Relaxed structures from a DFT study of a free-standing (011) film of 8 cation layers cut from monoclinic (P21/c) Hf0.5Zr0.5O2; Hf and Zr in alternate planes, with 1 × (O replaced by 2 F) on each face per 38 Å² cell

They can include metastable forms, forms that only their symmetry keeps from distorting, and reference structures, such as a clean host or a free molecule. Many lattices were held, and may come from another functional. Learned potentials proposed many of the starting structures, and made any amorphous part.

A film (4 F, 8 Hf, 30 O and 8 Zr atoms), relaxed in r2SCAN+rVV10:
50
Lattice="5.1073 0 0 0.8419 7.3607 0 0 0 30.6" pbc="T T F"
F 2.53 4.401 7.022
F 3.362 0.087 8.544
O 0.743 2.837 8.873
Zr 2.183 4.395 8.898
O 1.582 6.508 9.007
Hf 1.708 1.038 9.287
O 3.074 2.574 9.601
O 3.953 4.966 9.771
Zr 5.136 6.52 10.377
O 0.189 1.11 10.725
Hf 4.693 3.153 10.661
O 1.118 4.652 10.838
O 2.575 0.244 10.972
O 3.481 3.693 12.25
O 5.743 6.547 12.453
Zr 1.357 0.69 12.586
O 0.722 2.745 12.608
Hf 1.778 4.668 12.859
O 2.975 6.227 13.402
O 3.085 1.239 13.55
Zr 4.25 2.826 14.078
O 5.321 4.774 14.348
Hf 4.675 6.8 14.404
O 0.291 0.918 14.521
O 2.531 3.799 14.654
O 3.47 7.323 15.96
O 4.893 2.847 16.148
Zr 1.352 4.334 16.239
O 5.81 6.383 16.289
Hf 0.929 0.95 16.565
O 2.122 2.507 17.082
O 3.069 4.878 17.237
Zr 4.241 6.468 17.779
O 4.463 1.055 18.031
Hf 3.825 3.08 18.066
O 5.391 4.57 18.213
O 1.684 0.076 18.362
O 2.596 3.516 19.662
O 4.907 6.469 19.818
O 4.987 2.685 19.927
Zr 0.49 0.624 19.984
Hf 0.884 4.606 20.261
O 2.091 6.135 20.839
O 2.108 1.176 21.057
Zr 3.476 2.738 21.383
O 4.441 4.655 21.636
Hf 3.836 6.72 21.711
O 4.431 0.92 21.776
F 1.757 3.687 22.057
F 3.459 6.715 23.578
